Relaxed structures: amorphous SiO2/HfO2 with an oxide layer of 75% Ac and 25% Zr

Each slab has the added oxide between SiO2 below and HfO2 above. Learned potentials melted, quenched and relaxed it. DFT then relaxed only its middle, for up to 12 steps.

A slab (Ac6Hf24O109Si24Zr2), relaxed in r2SCAN:
165
Lattice="10.5 0 0 0 10.5 0 0 0 30" pbc="T T F"
O 8.882 0.385 5.136
O 0.942 1.291 5.23
O 6.196 0.616 5.449
O 3.593 0.827 5.363
O 0.524 9.231 5.359
O 0.556 6.672 5.591
Si 10.387 0.167 5.716
O 7.774 2.646 5.929
O 2.601 3.229 5.872
Si 7.65 1.052 5.982
Si 2.325 1.642 5.973
O 9.667 4.363 6.088
O 2.803 8.039 6.095
Si 1.197 8.036 6.212
Si 4.857 0.524 6.347
O 5.389 7.23 6.278
O 7.023 5.058 6.352
Si 8.195 3.984 6.708
O 4.294 5.002 6.683
Si 0.125 5.529 6.657
Si 5.708 5.776 6.94
Si 4.173 8.086 6.956
O 4.696 9.592 7.048
Si 2.924 4.26 7.087
O 10.269 0.291 7.327
O 1.544 5.079 7.317
O 7.701 0.554 7.534
O 2.305 1.253 7.576
O 4.858 1.587 7.605
O 9.619 6.216 7.751
O 0.794 8.129 7.809
O 8.791 8.791 8.231
Si 8.999 10.402 8.237
O 8.339 3.732 8.305
O 3.883 7.493 8.45
Si 3.509 1.893 8.482
O 3.242 3.494 8.492
O 5.988 5.991 8.528
Si 9.894 7.629 8.487
Si 4.868 6.659 9.517
O 9.295 0.46 9.714
Si 8.342 3.923 9.895
O 3.603 1.373 9.993
O 10.093 7.439 10.053
O 8.722 5.413 10.293
O 3.928 5.577 10.313
O 1.133 1.541 10.504
O 9.495 2.98 10.483
O 6.911 3.602 10.521
O 5.479 7.645 10.65
Si 10.05 1.509 10.709
Si 2.574 1.781 11.227
Si 9.375 6.508 11.254
O 2.788 3.396 11.5
Ac 1.826 7.739 11.455
Si 3.789 4.649 11.701
O 0.063 9.086 11.879
O 6.457 1.66 12.051
Si 6.599 3.305 12.107
O 8.139 7.126 12.107
O 9.69 1.031 12.223
O 0.127 6.168 12.17
O 5.158 4.078 12.277
O 2.752 0.75 12.431
Zr 6.411 8.037 12.384
O 7.916 9.758 12.432
O 3.214 5.794 12.745
Si 9.574 9.939 12.74
Si 6.925 0.508 13.078
O 5.644 9.928 13.085
O 7.59 3.809 13.225
O 3.194 8.357 13.356
O 0.501 3.227 13.699
O 5.381 6.998 13.681
Si 3.755 6.918 13.93
Hf 3.922 0.028 14.017
O 9.908 10.039 14.28
O 7.605 1.049 14.38
O 4.483 1.779 14.44
Zr 10.005 1.769 14.444
Ac 9.554 5.157 14.61
O 3.071 6.446 15.277
Ac 2.68 3.244 15.563
O 10.492 7.085 15.63
O 0.914 1.469 15.797
O 9.12 2.91 15.766
O 4.473 9.838 15.752
Ac 6.576 3.02 15.86
O 7.63 5.258 16.178
O 0.837 4.575 16.366
O 4.54 4.272 16.629
Hf 1.589 6.539 16.73
Ac 9.731 9.2 16.78
O 6.935 9.353 16.917
Si 5.471 10.101 17.022
O 5.633 1.205 17.353
Hf 0.027 2.682 17.44
O 1.482 8.333 17.474
O 9.53 0.972 17.814
O 2.112 2.606 17.992
Hf 7.76 5.502 18.122
O 9.157 4.034 18.214
O 8.48 7.447 18.208
O 2.756 5.811 18.295
O 4.872 9.306 18.312
O 6.384 3.738 18.497
Hf 4.647 5.03 18.454
O 5.991 6.537 18.493
Hf 6.726 8.565 18.895
O 0.216 5.868 19.282
O 10.107 9.334 19.294
O 7.201 0.13 19.361
Hf 6.143 1.782 19.4
O 0.115 2.481 19.505
Ac 2.581 9.303 19.536
Hf 9.633 0.705 19.886
O 4.167 1.016 19.992
Hf 2.282 2.381 20.054
O 3.956 3.998 20.071
Hf 9.715 7.515 20.081
Hf 9.841 4.214 20.164
O 8.281 5.657 20.301
Hf 2.17 5.955 20.323
O 3.841 7.232 20.264
O 1.276 0.659 20.41
O 8.097 2.296 20.371
O 7.873 8.482 20.511
O 1.179 7.613 20.745
O 1.359 4.107 20.792
O 5.761 2.253 21.456
O 5.669 9.246 21.452
O 5.716 5.72 21.571
O 9.123 0.37 21.938
Hf 4.667 0.461 22.109
O 3.254 2.256 22.108
Hf 4.717 4.017 22.126
O 9.132 3.971 22.058
O 9.222 7.345 22.06
Hf 4.71 7.494 22.1
O 3.298 9.305 22.13
O 3.234 5.667 22.153
Hf 7.631 2.224 22.402
Hf 7.63 5.728 22.402
Hf 7.631 9.226 22.405
O 6.741 0.475 23.027
O 6.742 3.976 23.02
O 6.74 7.475 23.029
O 0.716 2.216 23.058
O 0.715 5.721 23.061
O 0.715 9.219 23.07
Hf 10.153 0.473 23.775
Hf 10.155 3.974 23.762
Hf 10.153 7.474 23.77
O 3.793 0.471 23.948
O 3.795 3.975 23.947
Hf 2.467 2.221 23.995
Hf 2.468 5.722 23.997
O 3.797 7.474 23.958
Hf 2.468 9.219 24
O 8.939 2.223 24.121
O 8.937 5.718 24.117
O 8.936 9.22 24.128
O 1.427 0.474 24.844
O 1.428 3.969 24.835
O 1.426 7.468 24.842

A slab (Ac6Hf24O109Si24Zr2), relaxed in r2SCAN:
165
Lattice="10.5 0 0 0 10.5 0 0 0 30" pbc="T T F"
O 8.595 2.858 5.468
O 0.786 3.398 5.644
O 10.207 0.818 5.732
O 5.875 2.416 5.789
O 2.65 5.409 5.806
O 3.262 2.797 5.943
O 3.583 8.041 6.016
O 1.741 9.798 6.008
Si 10.053 2.413 6.07
O 4.184 0.282 6.228
Si 2.167 3.931 6.347
Si 7.246 3.088 6.369
O 9.866 8.601 6.426
Si 4.482 1.883 6.473
Si 0.245 10.005 6.542
O 5.073 6.066 6.58
Si 3.532 6.531 6.62
O 7.477 7.368 6.618
Si 3.209 9.513 6.604
O 7.181 4.684 6.652
Si 6.567 6.095 7.155
Si 8.673 8.107 7.45
O 10.048 2.59 7.68
O 7.49 2.323 7.778
O 2.063 4.099 7.982
O 4.572 2.184 8.062
O 2.935 6.519 8.141
O 0.291 10.341 8.133
O 3.147 9.309 8.206
O 8.343 9.506 8.245
Si 8.811 2.454 8.7
O 8.938 7.068 8.719
O 6.499 6.269 8.776
Si 2.335 5.307 9.053
Si 9.527 10.202 9.142
O 8.871 3.937 9.313
O 0.728 5.763 9.276
O 8.979 1.162 9.628
Si 4.337 1.883 9.645
Si 7.792 6.61 9.8
Si 3.515 9.397 9.797
Si 10.06 4.855 9.922
O 4.293 0.303 10.01
O 2.829 2.352 10.114
O 4.548 8.28 10.334
O 5.556 2.571 10.445
O 2.856 4.843 10.491
O 10.069 9.499 10.484
O 8.947 5.794 10.744
O 0.454 3.793 10.805
O 2.194 9.298 10.771
O 7.045 7.492 10.889
Si 2.087 3.471 11.012
Si 5.511 7.625 11.501
Si 0.799 9.721 11.537
O 1.021 0.742 12.037
Si 6.059 2.653 12.028
O 4.867 6.247 11.989
O 7.465 3.371 12.347
O 2.083 3.104 12.556
O 6.097 1.168 12.681
O 4.817 3.423 12.775
O 5.737 8.571 12.786
O 0.444 8.814 12.837
Ac 9.393 4.853 13.207
Si 1.188 1.867 13.253
O 10.269 2.476 13.635
Zr 4.774 5.137 13.711
Ac 4.309 10.449 13.676
O 8.428 9.605 13.79
O 9.091 7.21 14.015
Si 9.766 8.689 14.006
O 6.583 6.075 14.158
O 2.217 1.307 14.36
Ac 7.874 1.642 14.567
O 2.92 5.367 14.551
Zr 6.993 8.075 14.562
O 8.425 4.114 15.047
O 5.42 9.078 15.233
O 5.329 4.218 15.519
O 10.386 9.034 15.47
O 5.449 1.228 15.563
O 0.634 5.728 15.936
Si 2.312 5.898 15.968
Hf 7.045 5.107 16.067
O 9.739 1.312 16.229
O 2.663 7.452 16.207
Ac 3.388 2.581 16.272
O 6.788 7.173 16.436
O 7.692 9.946 16.397
O 3.658 10.247 16.925
Hf 5.72 10.217 16.926
Hf 9.603 9.971 17.037
O 7.683 2.992 17.101
O 2.757 4.898 17.163
O 8.73 6.057 17.182
Si 10.309 5.973 17.33
Hf 9.705 2.644 17.699
Hf 2.582 8.763 17.695
O 1.324 2.275 17.979
O 0.966 9.848 18.014
O 0.417 7.247 18.14
O 6.398 5.165 18.155
O 10.486 4.618 18.312
O 5.674 8.602 18.404
O 4.397 2.874 18.513
Hf 7.11 7.067 18.522
O 6.17 1.011 18.553
Hf 6.417 3.212 18.666
O 9.701 0.982 18.752
O 8.658 8.819 18.803
O 3.06 7.478 19.193
Hf 1.322 0.879 19.492
O 8.356 3.174 19.545
O 3.151 10.179 19.537
Ac 2.504 4.451 19.577
O 8.609 6.46 19.901
Hf 10.143 7.916 19.926
Hf 4.474 1.247 20.057
Hf 4.595 8.288 20.122
Ac 8.002 0.474 20.276
O 2.729 2.116 20.319
Hf 9.534 4.635 20.262
O 5.839 6.797 20.366
O 5.919 2.645 20.65
O 0.383 3.112 20.602
O 0.297 9.8 20.624
O 0.539 6.184 20.663
O 5.643 10.017 20.724
O 4.363 1.126 22.291
O 9.614 1.132 22.285
O 4.36 4.63 22.288
O 9.608 4.631 22.286
O 4.362 8.13 22.291
O 9.611 8.123 22.288
O 1.639 1.125 22.487
O 6.891 1.126 22.478
O 1.637 4.626 22.491
O 6.887 4.626 22.479
O 1.639 8.12 22.49
O 6.889 8.127 22.48
Hf 0.524 2.875 22.773
Hf 5.773 2.875 22.77
Hf 0.523 6.373 22.778
Hf 5.773 6.376 22.768
Hf 0.526 9.873 22.772
Hf 5.772 9.876 22.773
Hf 3.11 1.123 23.876
Hf 8.36 1.126 23.868
Hf 3.111 4.624 23.877
Hf 8.357 4.625 23.87
Hf 3.11 8.122 23.878
Hf 8.358 8.125 23.87
O 4.403 2.875 24.242
O 9.651 2.878 24.241
O 4.406 6.376 24.245
O 9.652 6.375 24.25
O 4.404 9.878 24.248
O 9.652 9.879 24.239
O 1.962 2.874 24.303
O 7.21 2.876 24.296
O 1.964 6.373 24.309
O 7.211 6.376 24.294
O 1.962 9.872 24.301
O 7.211 9.876 24.296

A slab (Ac6Hf24O109Si24Zr2), relaxed in r2SCAN:
165
Lattice="10.5 0 0 0 10.5 0 0 0 30" pbc="T T F"
O 8.186 3.61 5.436
O 2.804 2.815 5.454
O 5.684 2.677 5.602
O 4.209 0.537 5.665
O 9.304 6.249 5.692
O 7.726 0.898 5.819
O 0.268 4.088 5.775
O 0.856 7.983 5.877
Si 4.201 2.12 6.027
Si 7.235 2.443 6.11
Si 9.264 4.665 6.109
O 8.827 8.846 6.118
O 6.186 9.282 6.098
O 3.549 8.567 6.185
Si 1.425 3.113 6.346
Si 9.853 7.605 6.428
Si 4.667 9.713 6.486
Si 7.643 9.903 6.511
O 0.707 1.694 6.74
Si 2.077 8.446 6.861
O 1.689 9.894 7.465
O 4.124 2.274 7.633
O 7.365 2.613 7.732
O 1.978 3.761 7.731
O 8.797 4.752 7.663
Si 0.971 0.713 8.023
O 2.145 7.383 8.093
O 10.065 7.369 8.055
O 4.688 10.034 8.075
O 7.71 10.076 8.122
Si 2.926 2.761 8.6
Si 7.881 3.848 8.65
O 10.11 0.345 8.785
O 1.993 1.491 9.03
Si 6.232 10.125 8.967
Si 0.854 7.152 9.058
Si 8.684 1.088 9.608
O 8.808 2.735 9.551
O 1.053 5.643 9.593
O 6.992 4.696 9.658
O 6.877 0.889 9.785
O 6.248 8.742 9.784
O 3.071 3.673 9.934
O 0.759 8.14 10.344
Si 1.79 4.536 10.519
O 0.558 3.603 11.021
O 9.026 0.554 11.08
Si 7.104 5.051 11.277
Si 6.423 8.212 11.306
O 6.889 6.672 11.377
O 8.707 4.868 11.718
O 2.459 5.232 11.811
Si 1.021 8.522 11.913
O 4.978 8.441 11.957
O 7.634 8.973 12.079
O 2.459 9.253 12.054
Si 9.965 3.911 12.182
O 6.089 4.295 12.202
Si 8.797 10.101 12.341
O 10.205 9.284 12.504
O 1.067 7.202 12.848
Si 3.891 9.267 12.848
O 9.56 2.705 13.113
Si 1.718 5.75 13.184
O 4.39 0.246 13.279
O 0.317 4.843 13.327
O 8.341 0.367 13.655
Ac 4.48 3.238 13.666
O 1.831 2.312 14.084
O 2.797 5.545 14.302
Ac 8.608 6.668 14.323
O 3.944 8.534 14.316
O 6.447 2.167 14.631
O 1.426 10.013 14.76
Si 7.563 1.052 14.921
Zr 10.255 3.181 15.011
Si 1.825 1.042 15.069
O 8.813 4.49 15.322
Hf 4.731 10.153 15.358
O 0.276 6.824 15.565
O 6.717 10.335 15.64
O 6.705 6.63 15.706
O 8.984 8.692 15.719
O 3.327 1.03 15.8
O 4.689 4.219 15.835
O 8.753 1.66 15.897
Hf 0.399 8.813 16.024
O 0.728 1.571 16.183
Ac 4.071 6.625 16.172
O 0.89 4.232 16.366
O 4.725 8.928 16.839
Ac 6.95 4.235 16.974
Ac 2.966 3.062 17.327
Zr 0.585 5.921 17.393
Ac 7.129 8.418 17.428
O 1.52 7.838 17.466
Hf 9.806 1.257 17.782
O 0.214 9.895 17.751
O 9.108 6.148 18.107
O 5.441 2.742 18.221
O 2.66 5.41 18.183
O 5.626 6.313 18.332
O 8.635 2.797 18.368
O 0.775 2.318 18.698
O 8.443 10.41 18.735
Hf 1.02 8.787 19.346
O 5.824 9.737 19.43
O 0.709 6.483 19.492
O 3.257 2.628 19.618
O 2.107 10.438 19.837
O 7.56 7.582 20.016
O 2.7 7.951 19.986
Hf 5.216 2.791 20.106
O 6.937 4.363 20.128
Hf 9.291 6.439 20.122
Hf 2.61 5.817 20.175
Hf 5.995 6.271 20.211
Hf 8.499 2.946 20.334
Hf 3.951 9.648 20.318
Hf 7.485 10.121 20.381
Hf 1.521 2.359 20.509
O 7.019 1.547 20.557
O 4.481 4.804 20.735
O 10.037 8.292 20.734
O 9.962 1.446 20.818
O 1.601 4.307 20.81
O 9.569 4.583 20.847
O 4.552 0.986 20.934
O 4.907 7.873 20.932
O 3.253 2.812 22.467
O 8.503 2.82 22.471
O 3.258 6.318 22.466
O 8.506 6.317 22.472
O 3.256 9.824 22.471
O 8.507 9.817 22.471
O 0.531 2.818 22.667
O 5.781 2.816 22.664
O 0.534 6.316 22.661
O 5.784 6.318 22.668
O 0.533 9.817 22.669
O 5.786 9.818 22.662
Hf 4.667 1.066 22.955
Hf 9.919 1.067 22.955
Hf 4.671 4.567 22.95
Hf 9.918 4.567 22.955
Hf 4.672 8.069 22.952
Hf 9.92 8.066 22.955
Hf 2.006 6.315 24.05
Hf 2.005 2.816 24.054
Hf 7.252 2.816 24.055
Hf 7.256 6.316 24.058
Hf 2.006 9.817 24.056
Hf 7.255 9.817 24.055
O 3.298 1.069 24.43
O 8.547 1.069 24.426
O 3.3 4.566 24.421
O 8.549 4.569 24.43
O 3.3 8.069 24.422
O 8.55 8.067 24.428
O 0.857 1.068 24.482
O 6.106 1.066 24.481
O 0.859 4.57 24.48
O 6.107 4.567 24.479
O 0.859 8.064 24.481
O 6.108 8.07 24.483

A slab (Ac6Hf24O109Si24Zr2), relaxed in r2SCAN:
165
Lattice="10.5 0 0 0 10.5 0 0 0 30" pbc="T T F"
O 7.322 1.73 5.396
O 6.641 9.567 5.476
O 9.236 10.458 5.505
O 0.609 8.67 5.621
O 7.77 4.581 5.714
O 7.495 7.1 5.662
Si 7.697 0.242 5.948
O 1.306 0.767 5.864
O 10.034 6.24 5.927
O 2.22 6.694 6.121
O 4.83 7.526 6.064
Si 6.352 8.117 6.208
Si 0.179 10.134 6.159
O 3.028 2.708 6.335
Si 7.357 3.101 6.303
Si 8.454 5.959 6.304
O 4.219 4.967 6.424
Si 0.727 7.261 6.422
Si 3.73 6.478 6.688
O 5.844 3.1 6.92
Si 1.938 1.7 7.037
Si 4.263 3.494 7.091
O 8.655 2.882 7.231
O 7.672 0.173 7.582
O 0.671 2.4 7.837
O 6.643 8.289 7.791
O 0.143 10.117 7.789
O 8.443 6.073 7.937
O 0.541 7.594 8.022
O 2.887 0.908 8.123
O 3.634 6.554 8.286
Si 9.725 2.888 8.419
Si 7.491 9.409 8.591
O 3.903 3.24 8.683
Si 0.024 8.908 8.87
O 10.012 4.357 9.053
O 8.916 8.822 9.094
Si 3.311 1.889 9.317
Si 8.955 5.552 9.41
O 9.383 1.85 9.638
O 2.946 8.223 9.849
Si 3.713 6.788 9.858
O 6.743 9.83 9.995
O 4.319 1.027 10.207
O 0.777 9.5 10.182
O 2.043 2.238 10.25
O 7.711 4.94 10.274
O 9.729 6.649 10.366
O 2.717 5.7 10.624
O 5.096 6.895 10.597
Si 2.025 8.824 10.974
Si 9.254 1.697 11.244
Si 7.006 10.105 11.584
O 8.483 0.335 11.697
Si 4.104 0.465 11.684
O 8.212 2.784 11.742
Si 7.401 4.159 11.715
Si 1.782 2.306 11.824
Si 10.349 6.902 11.88
O 1.294 7.754 11.909
O 3.094 9.681 11.883
O 0.235 1.841 12.012
O 5.845 4.127 12.091
Si 2.119 5.357 12.07
O 5.622 0.373 12.205
O 0.527 5.475 12.29
O 2.249 3.75 12.363
O 3.084 1.484 12.539
O 7.088 8.907 12.621
Ac 6.118 6.744 12.693
O 8.114 5.08 12.853
O 9.429 7.588 12.927
O 3.096 5.972 13.246
Ac 4.152 3.471 14.208
O 4.581 7.614 14.642
Ac 8.813 8.965 14.736
O 0.18 0.148 14.783
O 8.833 2.796 14.841
Si 3.272 6.667 14.77
Zr 8.416 4.833 14.89
O 7.656 6.732 14.894
O 1.808 2.318 15.019
O 6.321 4.286 15.139
Ac 2.741 10.482 15.085
O 1.984 7.5 15.275
O 4.71 1.51 15.411
Zr 10.455 1.887 15.58
O 10.307 5.198 15.681
O 3.599 5.423 15.751
Ac 6.731 2.28 16.538
Ac 6.03 6.641 16.597
Hf 0.778 6.54 16.664
O 10.112 8.096 16.664
O 7.537 8.631 16.945
O 8.973 1.128 16.961
O 7.915 4.594 17.149
O 2.248 0.467 17.258
O 1.988 6.05 18.243
Hf 8.857 8.31 18.347
O 4.843 10.405 18.434
O 4.712 3.035 18.497
O 10.03 6.408 18.548
Hf 3.331 1.284 18.595
O 2.138 3.063 18.587
O 4.823 6.068 18.611
O 10.235 9.887 18.696
O 9.821 3.016 18.786
Hf 8.978 1.012 18.94
Hf 3.316 4.702 18.944
Hf 8.741 4.836 18.928
O 7.533 6.813 19.041
O 7.162 1.887 19.139
O 7.759 9.826 19.455
Hf 5.863 9.996 20.033
O 2.064 0.988 20.125
O 2.045 8.172 20.083
Hf 0.826 2.99 20.175
Hf 5.882 2.972 20.192
O 7.19 4.541 20.17
Hf 5.972 6.332 20.189
Hf 0.911 6.522 20.165
Hf 0.934 9.757 20.276
O 2.043 4.761 20.495
O 5.196 8.193 20.583
O 4.872 1.224 20.689
O 10.052 1.23 20.69
O 4.669 4.652 20.677
O 10.033 4.734 20.66
O 10.02 8.119 20.673
O 0.718 2.934 22.328
O 5.966 2.938 22.321
O 0.72 6.439 22.327
O 5.968 6.435 22.319
O 0.719 9.935 22.331
O 5.968 9.936 22.321
O 3.437 2.936 22.513
O 8.692 2.938 22.521
O 3.442 6.437 22.521
O 8.69 6.44 22.515
O 3.441 9.939 22.514
O 8.693 9.936 22.521
Hf 4.557 1.188 22.8
Hf 9.809 1.187 22.813
Hf 4.554 4.686 22.802
Hf 9.805 4.69 22.806
Hf 4.557 8.188 22.8
Hf 9.809 8.187 22.811
Hf 1.971 2.935 23.91
Hf 7.218 2.936 23.907
Hf 1.971 6.436 23.911
Hf 7.218 6.436 23.906
Hf 1.975 9.936 23.912
Hf 7.221 9.935 23.907
O 0.676 1.188 24.288
O 3.12 1.187 24.33
O 5.925 1.189 24.274
O 8.366 1.187 24.334
O 0.673 4.691 24.279
O 3.115 4.683 24.331
O 5.92 4.687 24.278
O 8.363 4.689 24.33
O 0.679 8.186 24.286
O 3.121 8.19 24.33
O 5.925 8.188 24.275
O 8.367 8.184 24.334

A slab (Ac6Hf24O109Si24Zr2), relaxed in r2SCAN:
165
Lattice="10.5 0 0 0 10.5 0 0 0 30" pbc="T T F"
O 2.17 0.05 5.315
O 4.675 0.869 5.34
O 9.89 1.242 5.274
O 7.197 1.579 5.517
O 4.207 8.718 5.677
O 5.341 3.475 5.795
Si 3.661 10.243 5.945
Si 0.76 0.581 5.968
Si 5.706 1.906 6.06
O 4.379 6.017 6.054
O 2.787 3.875 6.157
Si 8.631 1.666 6.268
Si 4.265 4.461 6.509
Si 4.683 7.5 6.667
O 0.191 9.733 6.674
O 0.354 4.46 6.825
O 1.183 1.843 6.893
O 8.65 3.185 6.857
O 6.298 7.531 6.929
Si 1.56 3.396 7.104
O 8.454 5.859 7.232
O 8.646 0.603 7.51
Si 9.352 4.511 7.461
O 3.704 10.429 7.57
O 5.608 1.663 7.677
Si 7.62 7.162 7.816
O 8.622 8.437 7.813
Si 9.533 9.768 7.817
O 3.813 7.754 8.023
O 4.452 4.374 8.134
Si 4.726 0.668 8.6
O 2.054 3.38 8.65
O 9.582 4.357 9.057
O 1.601 8.19 9.107
Si 3.215 4.38 9.207
Si 2.989 7.416 9.345
O 10.153 9.876 9.335
O 2.628 5.855 9.406
O 7.248 7.016 9.414
O 5.609 10.038 9.36
O 3.856 1.406 9.762
Si 0.404 8.613 10.044
O 9.828 7.395 10.143
Si 8.956 3.704 10.425
O 7.437 4.382 10.448
Si 8.313 7.411 10.638
O 3.787 7.938 10.637
O 8.907 2.136 10.659
O 3.679 3.875 10.652
Zr 5.659 8.702 10.788
Si 3.83 2.325 11.095
O 7.774 8.843 11.103
O 0.898 9.044 11.525
O 9.824 4.39 11.617
O 5.609 6.158 11.576
Si 6.887 5.21 11.719
O 5.286 2.223 11.758
O 8.085 6.406 11.925
O 2.663 2.034 12.152
Ac 9.268 0.408 12.272
O 0.862 6.497 12.254
O 5.484 9.654 12.459
Si 0.106 5.145 12.797
O 6.831 4.066 12.909
Si 0.958 8.02 12.88
Si 6.026 2.656 13.116
O 1.337 4.152 13.204
O 6.93 1.304 13.419
O 0.373 1.624 13.367
Si 1.654 2.548 13.351
O 10.059 8.482 13.537
Ac 4.133 6.548 13.61
O 2.25 8.065 13.784
Si 6.278 10.256 13.789
O 7.637 9.395 13.947
O 9.629 5.606 14.023
Hf 8.398 7.385 14.089
O 4.989 2.944 14.271
O 6.484 6.766 14.286
O 2.472 2.5 14.778
O 5.244 10.344 14.972
Si 3.82 3.284 15.337
O 3.611 4.878 15.391
O 4.483 7.733 15.827
O 8.392 7.195 16.006
O 9.831 1.788 16.377
Hf 6.357 7.104 16.408
Ac 8.972 4.629 16.575
O 4.103 2.405 16.683
Hf 4.713 9.715 16.816
Ac 2.259 6.955 16.904
O 2.763 9.709 16.985
O 0.8 4.864 17.123
O 7.178 2.963 17.156
O 6.695 0.472 17.321
Ac 1.61 1.485 17.265
O 6.297 5.518 17.447
Hf 8.486 1.413 17.696
O 6.088 8.541 17.707
Hf 5.633 2.141 18.089
O 9.26 5.929 18.627
O 4.571 0.263 18.739
O 9.475 3.125 18.757
O 3.896 6.693 18.82
O 9.263 10.361 18.785
O 1.948 3.189 19.027
O 1.265 6.747 19.048
O 4.809 3.645 19.11
Hf 0.572 4.795 19.174
Hf 5.602 5.607 19.38
O 1.585 0.536 19.508
O 7.128 1.797 19.611
O 6.777 7.235 19.929
Ac 6.751 9.651 19.88
O 7.228 4.726 20.279
Hf 10.485 10.158 20.344
Zr 8.58 6.527 20.363
Hf 3.244 10.276 20.403
Hf 8.415 3.111 20.482
Hf 3.273 3.488 20.468
Hf 2.712 6.95 20.482
O 1.917 5.041 20.739
O 1.748 8.816 20.657
O 9.725 4.83 20.947
O 9.406 8.451 20.866
O 4.387 8.642 20.896
O 9.695 1.44 21.017
O 4.026 1.577 20.992
O 4.381 5.223 21.011
O 3.086 3.259 22.61
O 8.337 3.252 22.607
O 3.079 6.768 22.614
O 8.331 6.762 22.607
O 3.077 10.266 22.611
O 8.327 10.263 22.605
O 0.364 3.26 22.799
O 5.614 3.261 22.799
O 0.357 6.762 22.806
O 5.606 6.763 22.808
O 0.355 10.263 22.805
O 5.605 10.262 22.807
Hf 4.492 1.513 23.094
Hf 9.743 1.512 23.091
Hf 4.497 5.01 23.095
Hf 9.748 5.008 23.09
Hf 4.49 8.514 23.1
Hf 9.742 8.513 23.092
Hf 1.83 3.26 24.193
Hf 7.081 3.257 24.19
Hf 1.828 6.762 24.196
Hf 7.081 6.76 24.192
Hf 1.826 10.264 24.196
Hf 7.078 10.261 24.192
O 0.678 1.516 24.62
O 3.121 1.513 24.568
O 5.931 1.514 24.62
O 8.371 1.507 24.565
O 0.684 5.01 24.619
O 3.124 5.011 24.564
O 5.936 5.009 24.62
O 8.375 5.007 24.558
O 0.679 8.513 24.619
O 3.119 8.518 24.572
O 5.931 8.512 24.622
O 8.371 8.512 24.562
